Cd3Sc3As3SeS2 (Cm)

Cd3Sc3As3SeS2 was built from CdInAsS (R3m; itself a constructed crystal) by replacing In by Sc, then replacing 33.3% of the S by Se in an ordered pattern.

r2SCAN: meta-GGA DFT (our DFT code), gave the structure
G0W0@r2SCAN: many-body GW (VASP), at the r2SCAN geometry
PBEsol: plane-wave DFT (our DFT code), relaxed for itself

Computing times, on virtual CPUs of a shared AMD EPYC server
Method | k-points | One run
r2SCAN (our DFT code) | 4×4×4 | 2 min on 1 CPU
PBEsol (our DFT code) | 4×4×4 | 73 s on 1 CPU
r2SCAN+D3(BJ) (our DFT code) | 4×4×4 | 59 s on 1 CPU
mBEEF (VASP) | 4×4×4 | not given
DD-PBE0 (VASP) | 2×3×3 | not given
HSE06 (our DFT code) | 2×3×3 | 75 s on 2 CPUs
G0W0@r2SCAN (VASP) | 2×2×2 | not given
evGW@r2SCAN (VASP) | 2×2×2 | not given
One run is the wall time to compute the 12-atom cell from scratch, at fixed geometry with those k-points, plus any analysis of its bands, orbitals and charges, which differs between methods. One run of DD-PBE0 (VASP) leaves out the run for its permittivity.

The G0W0@r2SCAN gap is rough, as its basis and k-mesh aren't fully converged. The formation energy's elemental references include the S8 molecule.

Monoclinic, Cm (No. 8), with a = 7.395 Å, b = 12.815 Å, c = 7.365 Å, β = 109.5°
Se 2a (0.378, 0, 0.132)
S 4b (0.377, 0.3338, 0.133)
As 2a (0.875, 0, 0.618), 4b (0.372, 0.1686, 0.618)
Cd 2a (0.989, 0, 0.993), 4b (0.002, 0.3277, 0.993)
Sc 2a (0.501, 0, 0.506), 4b (0.497, 0.3336, 0.491)

Band gap (eV): r2SCAN gives 1.87, G0W0@r2SCAN gives 2.26, PBEsol gives 1.32
Formation energy (eV/atom): r2SCAN gives −1.000, PBEsol gives −0.757
Volume per atom (Å³): r2SCAN gives 27.41, PBEsol gives 26.69
Mean static permittivity: r2SCAN gives 11.2, PBEsol gives 12.3
Bulk modulus (GPa): PBEsol gives 56
Harmonic-mean electron mass (m_e): r2SCAN gives 0.247, PBEsol gives 0.217

In r2SCAN the gap is indirect. evGW@r2SCAN tends to overestimate gaps. The self-consistent evGW@r2SCAN in the program VASP gives a band gap of 2.49 eV.

At 0 K, r2SCAN finds no imaginary vibration at the zone centre.